Relaxed structures from a DFT study of Sn on Si's site at the C core of the basal 30° Shockley partial in SiC (P63mc)

They can include metastable forms and reference structures, such as a clean host or a free molecule. Learned potentials proposed many of the starting structures, and made any amorphous part.

The defect in the dipole's cell (C448Si447Sn), relaxed in r2SCAN:
896
Lattice="19.1785 -20.1684 -0.681 18.2296 20.1684 0.7312 0 0 12.3107" pbc="T T T"
Si 11.865 0.256 0.049
Si 20.82 -2.199 0.134
C 15.403 -0.335 0.085
C 17.267 -17.957 0.191
Si 20.829 -17.332 0.194
C 20.883 -15.442 0.248
C 20.898 -5.353 0.242
Si 19.107 -4.729 0.229
C 19.055 -2.834 0.159
C 24.433 -2.798 0.185
Si 15.495 -2.224 0.192
Si 26.209 -2.135 0.197
C 15.551 -15.434 0.285
Si 19.11 -14.808 0.259
C 19.139 -12.913 0.29
C 24.498 -12.922 0.312
Si 15.584 -12.289 0.325
Si 20.923 -12.289 0.291
C 15.593 -10.404 0.325
C 20.932 -10.397 0.302
Si 17.369 -9.773 0.302
Si 22.713 -9.761 0.323
C 17.363 -7.88 0.284
C 22.706 -7.859 0.317
Si 15.584 -7.263 0.299
Si 20.919 -7.243 0.284
C 15.565 -5.379 0.271
Si 13.784 -4.762 0.309
Si 24.474 -4.694 0.278
C 13.747 -2.871 0.271
Si 10.249 -2.325 0.334
C 13.805 -12.904 0.364
Si 26.284 -12.293 0.356
C 10.257 -10.392 0.427
C 26.285 -10.392 0.381
Si 12.037 -9.776 0.376
C 12.033 -7.895 0.356
Si 10.253 -7.288 0.417
Si 26.284 -7.207 0.392
C 10.249 -5.416 0.42
C 26.281 -5.296 0.359
Si 28.07 -9.76 0.45
C 28.066 -7.849 0.477
Si 8.478 -4.788 0.495
Si 29.895 -4.696 0.543
C 8.483 -2.909 0.532
C 31.673 -5.347 0.597
C 29.94 -2.799 0.603
Si 4.996 -2.225 0.648
Si 8.634 0.21 0.552
C 3.217 -2.846 0.664
Si 31.753 -2.19 0.689
C 5.069 -0.33 0.744
C 31.879 -0.296 0.836
Si 3.32 0.311 0.774
Si 35.418 0.321 0.837
C 8.73 2.059 0.809
Si 30.142 0.345 0.91
C 3.418 2.202 0.87
Si 7 2.786 0.9
C 30.202 2.243 1.025
Si 33.737 2.846 0.961
C 7.087 4.688 0.995
Si 5.298 5.342 0.962
Si 28.48 2.972 1.142
Si 10.709 5.342 1.111
Si 32.016 5.375 1.069
C 10.7 7.245 1.111
C 28.491 4.828 1.163
Si 26.711 5.42 1.241
C 26.709 7.297 1.232
Si 12.48 7.868 1.204
Si 28.488 7.904 1.173
C 12.469 9.765 1.217
Si 24.927 10.397 1.228
C 24.928 12.278 1.223
Si 12.473 12.927 1.248
C 25 2.253 1.316
C 12.502 4.683 1.264
C 23.184 4.753 1.323
Si 16.081 5.35 1.331
Si 21.406 5.372 1.344
C 16.055 7.247 1.286
C 21.385 7.264 1.311
Si 17.83 7.876 1.306
Si 23.155 7.896 1.285
C 17.819 9.766 1.293
C 23.15 9.775 1.266
Si 14.252 10.396 1.263
Si 19.598 10.399 1.293
C 14.255 12.296 1.283
C 19.603 12.292 1.3
Si 17.828 12.916 1.308
Si 23.158 12.906 1.27
C 17.852 14.805 1.339
C 23.172 14.788 1.3
Si 16.081 15.44 1.338
Si 21.409 15.429 1.336
Si 25.075 0.353 1.438
C 14.383 2.186 1.411
C 19.713 2.215 1.429
Si 12.583 2.778 1.35
Si 17.926 2.836 1.428
Si 23.226 2.865 1.373
C 17.87 4.725 1.36
C 16.131 17.335 1.399
Si 17.92 17.964 1.416
C 23.344 -0.297 1.527
Si 19.811 0.32 1.536
C 17.999 19.859 1.494
C 18.064 -0.323 1.576
Si 14.465 0.292 1.597
C 19.926 -17.959 1.718
Si 18.163 -17.329 1.738
C 16.397 -2.848 1.732
C 21.731 -2.822 1.695
Si 18.153 -2.211 1.686
Si 23.502 -2.18 1.689
C 12.676 -0.372 1.686
C 18.213 -15.439 1.793
Si 16.444 -14.805 1.824
Si 21.789 -14.814 1.796
C 21.816 -12.915 1.828
Si 18.251 -12.29 1.834
C 18.26 -10.402 1.84
Si 20.038 -9.767 1.838
C 14.695 -7.882 1.847
C 20.031 -7.871 1.825
Si 18.249 -7.253 1.816
C 18.227 -5.366 1.78
C 23.582 -5.332 1.819
Si 16.443 -4.741 1.792
Si 21.783 -4.717 1.775
C 27.207 -2.719 1.816
Si 12.834 -2.247 1.802
C 16.47 -12.913 1.854
Si 12.924 -12.276 1.914
Si 23.604 -12.291 1.85
C 12.928 -10.399 1.906
C 23.609 -10.394 1.869
Si 14.703 -9.773 1.867
Si 25.392 -9.754 1.913
C 25.387 -7.843 1.92
Si 12.914 -7.269 1.883
Si 23.597 -7.228 1.861
C 12.895 -5.383 1.866
Si 11.114 -4.762 1.943
Si 27.191 -4.651 1.904
C 11.068 -2.836 1.948
Si 9.365 -9.776 1.975
C 9.362 -7.901 1.962
Si 7.589 -7.278 2.022
Si 28.966 -7.219 2.034
C 7.597 -5.403 2.045
C 28.976 -5.314 2.051
Si 5.837 -4.753 2.104
Si 7.663 -2.263 2.118
Si 29.052 -2.157 2.144
Si 32.581 -4.72 2.16
C 5.874 -2.859 2.162
C 32.631 -2.823 2.227
Si 2.345 -2.21 2.214
C 7.822 -0.369 2.195
Si 34.43 -2.2 2.266
C 2.416 -0.315 2.291
Si 0.664 0.318 2.314
Si 6.021 0.285 2.275
Si 27.636 0.551 2.348
C 34.519 -0.305 2.365
Si 32.761 0.33 2.401
C 6.12 2.175 2.439
Si 4.337 2.82 2.428
C 29.274 -0.292 2.455
C 32.844 2.22 2.495
C 4.39 4.715 2.486
Sn 9.803 2.701 2.555
Si 31.092 2.862 2.566
C 9.793 4.831 2.632
C 31.125 4.751 2.614
Si 7.985 5.352 2.561
C 7.994 7.253 2.584
C 27.621 2.37 2.705
Si 29.37 5.418 2.694
C 29.377 7.295 2.704
Si 9.793 7.86 2.652
C 9.787 9.765 2.679
Si 11.571 10.4 2.747
Si 25.853 2.918 2.825
C 25.828 4.791 2.799
Si 13.4 5.334 2.806
Si 24.056 5.397 2.846
C 13.376 7.238 2.762
C 24.044 7.281 2.822
Si 15.156 7.869 2.813
Si 20.495 7.884 2.847
Si 25.818 7.902 2.777
C 15.146 9.762 2.808
C 20.486 9.77 2.83
C 25.816 9.776 2.759
Si 16.927 10.396 2.83
Si 22.262 10.401 2.81
C 11.57 12.306 2.773
C 16.933 12.292 2.843
C 22.267 12.288 2.811
Si 15.154 12.919 2.831
Si 20.495 12.914 2.839
C 11.814 2.079 2.924
C 22.36 2.23 2.931
C 15.196 4.713 2.871
C 20.53 4.736 2.895
Si 18.748 5.361 2.892
C 18.723 7.255 2.852
C 15.178 14.81 2.862
C 20.515 14.8 2.869
Si 18.748 15.436 2.887
C 18.793 17.329 2.944
C 26.056 -0.246 2.991
Si 22.449 0.335 3.047
C 17.051 2.205 2.978
Si 15.256 2.822 2.955
Si 20.581 2.847 2.954
C 15.41 -0.336 3.134
C 20.702 -0.311 3.094
Si 17.157 0.309 3.091
C 19.052 -2.834 3.24
Si 20.817 -2.199 3.214
C 17.266 -17.956 3.267
Si 20.83 -17.333 3.269
C 20.884 -15.442 3.325
Si 19.111 -14.809 3.336
C 15.565 -5.379 3.346
C 20.897 -5.353 3.321
Si 19.106 -4.729 3.308
C 13.746 -2.873 3.332
C 24.449 -2.786 3.262
Si 15.495 -2.225 3.259
Si 26.237 -2.116 3.281
Si 11.844 0.226 3.305
C 15.551 -15.434 3.362
C 13.806 -12.904 3.441
C 19.139 -12.913 3.368
C 24.497 -12.921 3.392
Si 15.584 -12.289 3.401
Si 20.924 -12.289 3.368
Si 26.284 -12.294 3.439
C 15.593 -10.404 3.4
C 20.931 -10.398 3.38
Si 17.369 -9.773 3.379
Si 22.713 -9.762 3.401
C 12.034 -7.894 3.433
C 17.363 -7.88 3.36
C 22.706 -7.861 3.396
Si 15.584 -7.263 3.376
Si 20.918 -7.244 3.362
C 26.283 -5.296 3.435
Si 13.785 -4.762 3.384
Si 24.48 -4.687 3.355
C 10.257 -10.391 3.505
C 26.286 -10.393 3.464
Si 12.037 -9.776 3.452
Si 28.07 -9.761 3.529
Si 10.253 -7.29 3.485
Si 26.285 -7.207 3.469
C 10.249 -5.419 3.491
C 28.067 -7.849 3.555
Si 8.477 -4.794 3.584
Si 29.894 -4.697 3.626
C 8.475 -2.92 3.647
Si 10.233 -2.317 3.597
C 31.673 -5.347 3.675
C 3.217 -2.846 3.736
C 29.936 -2.801 3.694
Si 4.997 -2.225 3.719
Si 31.748 -2.185 3.774
C 5.078 -0.33 3.791
Si 3.324 0.311 3.833
C 31.859 -0.292 3.932
Si 8.576 0.233 3.87
Si 35.42 0.322 3.914
C 3.42 2.201 3.946
Si 30.102 0.353 4.005
Si 7.009 2.798 4.043
Si 33.737 2.846 4.038
Si 5.295 5.344 4.043
C 30.204 2.241 4.109
C 7.08 4.697 4.074
Si 32.017 5.375 4.147
C 10.227 -0.502 4.157
C 8.729 2.078 4.223
Si 28.475 2.928 4.229
C 28.486 4.803 4.245
Si 10.708 5.34 4.212
C 10.698 7.243 4.213
C 12.507 4.696 4.338
Si 26.713 5.415 4.319
C 26.71 7.294 4.31
Si 12.479 7.867 4.288
Si 28.487 7.906 4.251
C 12.469 9.764 4.295
C 23.15 9.775 4.343
Si 14.252 10.396 4.341
Si 24.927 10.398 4.305
C 24.929 12.279 4.299
Si 12.473 12.927 4.327
Si 23.158 12.906 4.345
C 25 2.262 4.39
Si 23.227 2.866 4.448
C 17.868 4.725 4.44
C 23.184 4.754 4.4
Si 16.08 5.349 4.41
Si 21.407 5.373 4.421
C 16.054 7.246 4.364
C 21.385 7.265 4.388
Si 17.83 7.876 4.384
Si 23.155 7.896 4.362
C 17.819 9.766 4.371
Si 19.598 10.398 4.371
C 14.255 12.296 4.36
C 19.603 12.292 4.378
Si 17.828 12.916 4.386
C 17.852 14.805 4.417
C 23.172 14.788 4.372
Si 16.081 15.439 4.416
Si 21.409 15.429 4.411
Si 25.114 0.37 4.498
C 14.393 2.192 4.515
C 19.71 2.215 4.509
Si 12.587 2.799 4.456
Si 17.924 2.835 4.51
C 16.131 17.334 4.477
Si 17.92 17.964 4.494
C 23.365 -0.288 4.588
Si 19.802 0.319 4.616
C 18 19.859 4.573
C 18.046 -0.321 4.658
Si 14.551 0.294 4.672
C 19.928 -17.96 4.795
Si 18.163 -17.33 4.815
C 16.386 -2.844 4.812
C 21.735 -2.819 4.77
Si 18.146 -2.21 4.765
Si 23.507 -2.173 4.762
C 12.866 -0.384 4.765
C 18.213 -15.44 4.87
Si 16.444 -14.805 4.901
Si 21.785 -14.81 4.875
C 16.469 -12.912 4.932
C 21.815 -12.913 4.906
Si 18.25 -12.29 4.912
Si 23.603 -12.292 4.929
C 18.259 -10.402 4.917
C 23.609 -10.394 4.948
Si 14.707 -9.778 4.944
Si 20.038 -9.768 4.916
C 14.706 -7.895 4.924
C 20.03 -7.872 4.902
Si 18.247 -7.253 4.894
Si 23.597 -7.228 4.937
C 12.929 -5.421 4.945
C 18.224 -5.365 4.858
C 23.583 -5.333 4.894
Si 16.438 -4.739 4.871
Si 21.785 -4.715 4.852
C 27.198 -2.729 4.897
Si 12.882 -2.272 4.886
Si 12.924 -12.275 4.991
C 12.929 -10.398 4.984
Si 25.392 -9.754 4.993
C 9.365 -7.893 5.04
C 25.388 -7.842 4.999
Si 12.931 -7.289 4.961
Si 11.155 -4.84 5.017
Si 27.189 -4.655 4.982
C 11.17 -3.011 5.02
Si 9.366 -9.773 5.053
Si 7.588 -7.281 5.101
Si 28.965 -7.221 5.113
C 7.589 -5.409 5.125
C 28.973 -5.318 5.13
Si 5.825 -4.763 5.183
Si 32.583 -4.721 5.237
C 5.836 -2.88 5.242
Si 7.595 -2.27 5.205
Si 29.023 -2.146 5.223
C 32.636 -2.826 5.303
Si 2.351 -2.211 5.292
Si 34.432 -2.2 5.342
C 7.6 -0.389 5.312
C 2.433 -0.315 5.368
C 34.525 -0.305 5.439
Si 0.67 0.317 5.391
Si 5.92 0.295 5.371
C 29.162 -0.261 5.516
Si 32.772 0.332 5.47
C 6.074 2.184 5.535
Si 4.316 2.83 5.513
C 32.847 2.222 5.572
Si 31.095 2.864 5.64
C 4.383 4.72 5.565
Si 8.002 5.314 5.635
Si 9.791 2.734 5.712
C 9.797 4.654 5.701
C 31.126 4.752 5.691
C 8.008 7.228 5.661
Si 9.793 7.863 5.736
C 27.592 2.373 5.779
Si 29.371 5.421 5.763
C 13.378 7.235 5.843
C 29.377 7.296 5.778
C 9.786 9.766 5.76
C 25.817 9.778 5.836
Si 11.57 10.399 5.825
C 10.246 -0.516 5.901
Si 25.839 2.929 5.9
C 25.823 4.798 5.878
Si 13.399 5.332 5.887
Si 24.052 5.4 5.923
C 18.723 7.255 5.929
C 24.043 7.284 5.899
Si 15.157 7.868 5.892
Si 20.496 7.884 5.925
Si 25.818 7.903 5.854
C 15.145 9.761 5.886
C 20.487 9.77 5.908
Si 16.927 10.395 5.908
Si 22.263 10.401 5.887
C 11.57 12.305 5.851
C 16.932 12.292 5.92
C 22.268 12.29 5.888
Si 15.154 12.917 5.909
Si 20.496 12.914 5.917
C 15.179 14.809 5.94
C 20.517 14.801 5.947
C 25.949 -0.284 6.047
C 11.643 2.152 5.962
C 22.364 2.23 6.009
Si 15.257 2.825 6.044
Si 20.583 2.847 6.032
C 15.196 4.715 5.954
C 20.531 4.736 5.973
Si 18.749 5.361 5.97
Si 18.749 15.436 5.965
C 18.796 17.331 6.022
Si 22.46 0.336 6.115
Si 27.59 0.555 6.142
C 17.051 2.206 6.065
C 15.405 -0.333 6.249
C 20.711 -0.311 6.167
Si 11.873 0.26 6.205
Si 17.154 0.311 6.191
C 17.265 -17.957 6.345
C 19.054 -2.834 6.315
C 24.433 -2.798 6.341
Si 20.82 -2.199 6.289
Si 20.824 -17.333 6.35
C 15.55 -15.434 6.44
C 20.882 -15.442 6.404
Si 19.11 -14.808 6.415
C 19.139 -12.913 6.446
Si 20.923 -12.289 6.447
C 17.363 -7.88 6.44
Si 20.919 -7.243 6.439
C 15.565 -5.378 6.427
C 20.898 -5.353 6.398
Si 19.107 -4.729 6.385
Si 24.474 -4.694 6.434
C 13.748 -2.87 6.435
Si 15.496 -2.222 6.351
Si 26.209 -2.135 6.352
C 13.805 -12.904 6.519
C 24.5 -12.926 6.469
Si 15.584 -12.288 6.48
C 15.592 -10.404 6.48
C 20.931 -10.397 6.458
C 26.287 -10.4 6.54
Si 12.037 -9.776 6.531
Si 17.369 -9.773 6.457
Si 22.713 -9.761 6.479
C 12.034 -7.895 6.511
C 22.706 -7.86 6.473
Si 15.584 -7.263 6.454
Si 26.284 -7.207 6.548
C 26.281 -5.296 6.514
Si 13.785 -4.761 6.468
Si 10.249 -2.322 6.491
C 10.257 -10.392 6.582
Si 28.069 -9.761 6.608
C 28.066 -7.85 6.634
Si 10.254 -7.289 6.572
C 10.251 -5.418 6.576
Si 8.48 -4.793 6.652
Si 29.895 -4.696 6.699
C 8.488 -2.917 6.692
Si 8.663 0.244 6.748
C 31.673 -5.348 6.752
C 3.215 -2.848 6.82
C 29.94 -2.799 6.759
Si 4.993 -2.227 6.805
Si 31.753 -2.19 6.845
C 5.063 -0.333 6.904
Si 3.316 0.31 6.931
C 31.879 -0.296 6.991
Si 35.417 0.322 6.991
C 3.41 2.201 7.029
Si 30.142 0.345 7.065
Si 7.043 2.785 7.093
Si 33.736 2.846 7.116
C 7.087 4.685 7.149
Si 5.3 5.338 7.118
C 8.845 2.112 7.162
C 30.202 2.243 7.18
Si 32.016 5.375 7.225
Si 7.111 7.863 7.195
Si 28.48 2.972 7.297
C 28.491 4.828 7.319
Si 10.699 5.299 7.279
C 10.691 7.215 7.281
Si 28.488 7.903 7.328
C 12.5 4.685 7.418
Si 26.711 5.42 7.396
C 16.056 7.248 7.442
C 26.709 7.297 7.387
Si 12.474 7.856 7.364
Si 23.155 7.896 7.44
C 12.465 9.757 7.373
C 17.819 9.766 7.449
C 23.15 9.775 7.421
Si 14.25 10.392 7.418
Si 19.598 10.399 7.448
Si 24.927 10.397 7.383
C 14.254 12.293 7.438
C 24.928 12.278 7.378
Si 12.473 12.926 7.404
Si 23.158 12.905 7.425
C 25.001 2.253 7.471
Si 12.528 2.786 7.516
Si 23.227 2.865 7.528
C 17.87 4.727 7.517
C 23.184 4.753 7.478
Si 16.082 5.352 7.488
Si 21.407 5.373 7.499
C 21.385 7.264 7.466
Si 17.831 7.877 7.462
C 19.603 12.292 7.455
Si 17.828 12.915 7.464
C 17.852 14.805 7.494
C 23.172 14.787 7.456
Si 16.08 15.439 7.494
Si 21.408 15.428 7.492
Si 25.075 0.353 7.593
C 14.347 2.189 7.583
C 19.714 2.216 7.587
Si 17.928 2.837 7.588
C 16.13 17.334 7.555
Si 17.919 17.963 7.571
C 17.998 19.859 7.649
C 18.065 -0.323 7.734
C 23.345 -0.297 7.682
Si 19.812 0.32 7.693
Si 18.154 -2.211 7.843
Si 23.503 -2.18 7.845
Si 14.457 0.297 7.759
C 19.92 -17.959 7.873
Si 18.159 -17.328 7.893
C 18.212 -15.439 7.948
C 18.227 -5.366 7.936
Si 16.444 -4.741 7.948
Si 21.783 -4.717 7.931
C 16.398 -2.848 7.889
C 21.732 -2.822 7.851
C 12.667 -0.354 7.852
Si 16.444 -14.805 7.979
Si 21.788 -14.815 7.952
C 16.47 -12.913 8.01
C 21.817 -12.915 7.983
Si 18.25 -12.29 7.989
Si 23.605 -12.292 8.005
C 18.259 -10.402 7.995
C 23.609 -10.395 8.024
Si 14.703 -9.773 8.022
Si 20.038 -9.767 7.993
C 14.695 -7.883 8.002
C 20.031 -7.872 7.98
Si 12.914 -7.269 8.039
Si 18.248 -7.253 7.972
Si 23.597 -7.228 8.016
C 12.895 -5.383 8.023
C 23.582 -5.333 7.975
C 27.207 -2.719 7.971
Si 12.831 -2.237 7.963
Si 12.924 -12.276 8.069
C 12.928 -10.399 8.062
Si 9.365 -9.777 8.13
Si 25.392 -9.757 8.069
C 9.362 -7.902 8.117
C 25.387 -7.845 8.075
Si 11.115 -4.762 8.098
Si 27.192 -4.651 8.059
C 11.069 -2.836 8.104
Si 7.589 -7.281 8.177
Si 28.965 -7.219 8.19
C 7.596 -5.407 8.2
C 28.976 -5.314 8.206
Si 5.837 -4.755 8.259
Si 32.581 -4.72 8.315
C 5.873 -2.862 8.317
Si 7.662 -2.267 8.27
Si 29.052 -2.157 8.299
C 7.819 -0.374 8.345
C 32.631 -2.823 8.383
Si 2.342 -2.211 8.369
Si 34.43 -2.2 8.421
C 2.41 -0.316 8.446
Si 6.017 0.282 8.428
C 34.519 -0.305 8.52
Si 0.66 0.318 8.469
Si 27.636 0.551 8.503
C 29.274 -0.292 8.61
Si 32.761 0.33 8.557
C 6.113 2.171 8.594
Si 4.332 2.818 8.581
C 4.39 4.712 8.641
C 32.843 2.22 8.65
Si 31.091 2.862 8.721
Si 7.999 5.31 8.713
C 8.007 7.223 8.739
Si 9.777 2.726 8.763
C 9.791 4.646 8.78
C 31.125 4.751 8.77
Si 29.37 5.418 8.85
Si 9.792 7.852 8.808
C 9.786 9.759 8.835
C 27.621 2.37 8.861
C 13.378 7.232 8.918
C 29.377 7.295 8.859
Si 25.818 7.902 8.933
C 25.816 9.776 8.914
Si 11.569 10.396 8.902
C 11.569 12.303 8.928
Si 25.853 2.918 8.981
C 15.195 4.714 9.026
C 25.829 4.791 8.954
Si 13.398 5.33 8.959
Si 18.75 5.362 9.048
Si 24.056 5.397 9.001
C 18.724 7.256 9.007
C 24.044 7.281 8.977
Si 15.157 7.868 8.968
Si 20.496 7.884 9.003
C 15.145 9.761 8.963
C 20.487 9.77 8.986
Si 16.927 10.395 8.985
Si 22.263 10.401 8.965
C 16.932 12.292 8.998
C 22.267 12.288 8.966
Si 15.153 12.917 8.986
Si 20.495 12.913 8.994
C 15.178 14.809 9.017
C 20.515 14.799 9.025
Si 18.747 15.435 9.043
C 26.056 -0.246 9.146
C 11.608 2.135 9.058
C 17.043 2.205 9.134
C 22.362 2.23 9.087
Si 15.243 2.824 9.11
Si 20.584 2.848 9.109
C 20.531 4.736 9.05
C 18.791 17.329 9.1
C 20.704 -0.312 9.249
Si 17.154 0.309 9.246
Si 22.45 0.335 9.203
C 15.408 -0.336 9.29
C 17.266 -17.956 9.423
Si 20.825 -17.333 9.422
C 19.054 -2.835 9.395
C 24.449 -2.785 9.417
Si 15.495 -2.225 9.414
Si 20.818 -2.199 9.369
Si 26.237 -2.116 9.436
C 15.551 -15.434 9.517
C 20.883 -15.442 9.48
Si 19.11 -14.808 9.491
C 19.139 -12.913 9.523
C 24.498 -12.922 9.546
Si 20.923 -12.289 9.523
C 20.931 -10.398 9.535
Si 17.369 -9.773 9.534
C 17.363 -7.88 9.516
Si 15.583 -7.263 9.531
Si 20.918 -7.244 9.517
C 15.565 -5.378 9.501
C 20.897 -5.353 9.477
Si 13.785 -4.761 9.539
Si 19.106 -4.73 9.464
Si 24.48 -4.687 9.511
C 13.746 -2.87 9.488
Si 11.793 0.252 9.451
C 13.806 -12.904 9.597
Si 15.584 -12.289 9.556
C 15.593 -10.404 9.555
C 26.287 -10.399 9.616
Si 12.037 -9.777 9.607
Si 22.713 -9.762 9.556
C 12.034 -7.896 9.589
C 22.705 -7.861 9.55
Si 10.253 -7.291 9.64
Si 26.285 -7.207 9.623
C 10.248 -5.421 9.646
C 26.283 -5.296 9.59
C 10.257 -10.391 9.661
Si 28.069 -9.761 9.682
C 28.066 -7.85 9.709
Si 8.476 -4.797 9.737
C 31.672 -5.348 9.83
Si 29.894 -4.697 9.781
C 8.474 -2.926 9.796
C 29.936 -2.801 9.849
Si 10.229 -2.322 9.75
C 3.215 -2.847 9.89
Si 4.994 -2.226 9.871
Si 31.748 -2.185 9.929
C 5.07 -0.331 9.94
Si 3.318 0.31 9.985
Si 8.588 0.254 9.982
C 31.859 -0.292 10.088
Si 35.42 0.322 10.07
C 3.411 2.201 10.095
Si 30.102 0.353 10.16
C 8.802 2.134 10.206
Si 7.024 2.801 10.166
Si 33.737 2.847 10.193
C 7.079 4.695 10.228
Si 5.296 5.344 10.197
C 10.216 -0.511 10.31
C 30.205 2.241 10.265
Si 32.017 5.375 10.302
Si 7.11 7.863 10.273
Si 28.475 2.928 10.384
C 28.486 4.803 10.4
Si 10.7 5.299 10.352
C 10.691 7.215 10.355
Si 12.475 7.855 10.44
Si 28.487 7.906 10.406
C 25.001 2.262 10.546
C 12.504 4.689 10.49
Si 26.713 5.415 10.475
C 16.055 7.246 10.519
C 21.385 7.265 10.543
C 26.71 7.294 10.465
Si 17.83 7.877 10.539
Si 23.155 7.896 10.518
C 12.465 9.756 10.451
C 17.819 9.766 10.526
C 23.15 9.775 10.499
Si 14.25 10.392 10.496
Si 19.598 10.398 10.526
Si 24.927 10.398 10.46
C 14.253 12.293 10.516
C 19.603 12.292 10.533
C 24.929 12.279 10.455
Si 12.472 12.926 10.482
Si 17.828 12.915 10.542
Si 23.158 12.906 10.5
C 23.172 14.788 10.527
Si 12.538 2.795 10.588
Si 23.228 2.866 10.603
C 17.869 4.725 10.593
C 23.184 4.754 10.556
Si 16.081 5.35 10.563
Si 21.407 5.373 10.577
C 17.852 14.804 10.572
Si 16.081 15.439 10.571
Si 21.408 15.429 10.566
C 16.131 17.334 10.632
Si 17.92 17.963 10.649
C 23.366 -0.288 10.743
Si 25.115 0.371 10.654
C 14.361 2.19 10.654
C 19.712 2.215 10.662
Si 17.926 2.835 10.66
C 17.999 19.859 10.729
C 18.047 -0.322 10.811
Si 14.539 0.295 10.82
Si 19.802 0.319 10.77
C 21.736 -2.819 10.926
Si 18.147 -2.211 10.919
Si 23.508 -2.173 10.917
C 12.847 -0.37 10.908
C 19.928 -17.96 10.951
Si 18.163 -17.33 10.971
C 18.213 -15.439 11.026
Si 21.785 -14.81 11.03
Si 18.247 -7.253 11.05
C 18.224 -5.365 11.014
C 23.583 -5.333 11.049
Si 16.439 -4.74 11.026
Si 21.785 -4.715 11.007
C 16.387 -2.846 10.965
Si 12.875 -2.266 11.036
Si 16.444 -14.805 11.057
C 16.469 -12.912 11.088
C 21.814 -12.912 11.061
Si 12.924 -12.275 11.146
Si 18.25 -12.29 11.067
Si 23.603 -12.291 11.083
C 12.929 -10.398 11.139
C 18.259 -10.402 11.073
C 23.609 -10.394 11.102
Si 14.707 -9.778 11.1
Si 20.038 -9.768 11.071
Si 25.392 -9.753 11.145
C 14.706 -7.895 11.08
C 20.03 -7.872 11.058
Si 12.931 -7.29 11.116
Si 23.597 -7.228 11.092
C 12.928 -5.423 11.098
Si 27.189 -4.655 11.137
C 27.198 -2.729 11.052
Si 9.366 -9.773 11.208
C 9.365 -7.893 11.195
C 25.388 -7.842 11.152
Si 11.155 -4.842 11.172
C 11.169 -3.013 11.173
Si 7.588 -7.281 11.256
Si 28.965 -7.221 11.267
C 7.588 -5.409 11.28
C 28.973 -5.318 11.285
Si 5.825 -4.762 11.337
Si 7.595 -2.266 11.344
Si 32.583 -4.721 11.392
C 5.837 -2.878 11.395
Si 2.352 -2.21 11.447
Si 29.023 -2.146 11.378
C 7.596 -0.381 11.424
C 32.636 -2.826 11.458
Si 34.432 -2.2 11.497
C 2.433 -0.315 11.523
Si 0.67 0.317 11.547
Si 5.915 0.297 11.512
C 34.525 -0.305 11.595
Si 32.773 0.332 11.626
C 29.162 -0.261 11.671
C 6.067 2.186 11.655
C 32.847 2.222 11.728
Si 4.312 2.831 11.652
C 4.382 4.721 11.718
Si 9.781 2.733 11.784
Si 31.095 2.864 11.796
C 31.126 4.752 11.847
Si 8 5.314 11.79
C 8.008 7.229 11.819
C 27.592 2.374 11.934
C 9.795 4.653 11.859
Si 29.372 5.421 11.919
C 29.377 7.296 11.933
Si 9.794 7.864 11.88
C 9.786 9.766 11.91
C 10.238 -0.524 12.049
C 25.823 4.798 12.033
Si 13.399 5.327 12.039
C 13.378 7.231 11.996
Si 15.157 7.867 12.045
Si 25.818 7.903 12.01
C 15.145 9.76 12.041
C 25.817 9.778 11.991
Si 11.57 10.399 11.979
Si 22.263 10.401 12.043
C 11.57 12.305 12.005
C 22.268 12.29 12.044
C 11.633 2.15 12.125
Si 25.839 2.929 12.056
C 15.196 4.713 12.105
C 20.531 4.736 12.127
Si 18.75 5.361 12.124
Si 24.053 5.4 12.079
C 18.723 7.255 12.085
C 24.043 7.284 12.055
Si 20.496 7.884 12.08
C 20.487 9.77 12.063
Si 16.927 10.395 12.063
C 16.932 12.291 12.076
Si 15.154 12.917 12.064
Si 20.496 12.914 12.072
C 15.179 14.809 12.095
C 20.517 14.801 12.102
Si 18.749 15.436 12.12
C 25.949 -0.284 12.202
C 17.052 2.204 12.209
C 22.364 2.23 12.163
Si 15.258 2.822 12.18
Si 20.584 2.847 12.186
C 18.796 17.331 12.178
C 20.711 -0.311 12.322
Si 17.153 0.309 12.341
Si 22.46 0.336 12.27
Si 27.591 0.555 12.297
